Relaxed surfaces of NaSc6N2 (P-3m1)

Miller indices refer to the conventional cell with roughly a = 3.2 Å, c = 38.5 Å. A slab's termination, or an adsorbate's site, needn't be the most stable one. Unless it was free, the lattice is the bulk crystal's, which may come from another functional.

A (0001) slab (4 N, 2 Na and 12 Sc atoms, net moment 4.3 μB), relaxed in RPBE with the first 14 atoms held:
18
Lattice="3.2795 0 0 -1.6398 2.8401 0 0 0 50.6981" pbc="T T F"
N 0 0 11.265
Sc 1.64 0.947 12.444
Sc 0 1.893 15.366
Sc 1.64 0.947 18.027
Sc 0 1.893 20.72
Sc 1.64 0.947 23.405
Sc 0 1.893 26.098
Sc 1.64 0.947 28.759
Sc 0 1.893 31.681
N 0 0 32.86
Sc 1.64 0.947 34.178
N 0 1.893 35.573
Sc 0 0 36.675
Na 1.64 0.947 39.846
Sc 0 0 7.455
N 1.64 0.947 8.549
Sc 0 1.893 9.95
Na 0 1.893 43.174

A (0001) slab with O added as an adsorbate (12 N, 6 Na, 1 O and 36 Sc atoms, net moment 10.7 μB), relaxed in RPBE with the first 45 atoms held:
55
Lattice="0 5.6803 0 -4.9193 2.8401 0 0 0 50.6981" pbc="T T F"
Na -3.28 1.893 6.274
Na 0 1.893 6.274
Na -1.64 4.734 6.274
Na -1.64 0.947 9.602
Na -3.28 3.787 9.602
Na 0 3.787 9.602
Sc 0 0 12.773
Sc -1.64 2.84 12.773
Sc -3.28 5.68 12.773
N -3.28 1.893 13.875
N 0 1.893 13.875
N -1.64 4.734 13.875
Sc -1.64 0.947 15.27
Sc -3.28 3.787 15.27
Sc 0 3.787 15.27
N 0 0 16.588
N -1.64 2.84 16.588
N -3.28 5.68 16.588
Sc -3.28 1.893 17.767
Sc 0 1.893 17.767
Sc -1.64 4.734 17.767
Sc -1.64 0.947 20.689
Sc -3.28 3.787 20.689
Sc 0 3.787 20.689
Sc -3.28 1.893 23.35
Sc 0 1.893 23.35
Sc -1.64 4.734 23.35
Sc -1.64 0.947 26.043
Sc -3.28 3.787 26.043
Sc 0 3.787 26.043
Sc -3.28 1.893 28.728
Sc 0 1.893 28.728
Sc -1.64 4.734 28.728
Sc -1.64 0.947 31.421
Sc -3.28 3.787 31.421
Sc 0 3.787 31.421
Sc -3.28 1.893 34.082
Sc 0 1.893 34.082
Sc -1.64 4.734 34.082
Sc -1.64 0.947 37.004
Sc -3.28 3.787 37.004
Sc 0 3.787 37.004
N 0 0 38.183
N -1.64 2.84 38.183
N -3.28 5.68 38.183
Sc -3.279 1.893 39.468
Sc 0 1.893 39.546
Sc -1.64 4.734 39.546
N -1.648 0.951 40.868
N -3.28 3.776 40.868
N -4.911 6.633 40.868
Sc -4.803 2.773 42.055
Sc -1.76 2.772 42.057
Sc -3.28 5.818 42.057
O -3.282 1.895 43.098
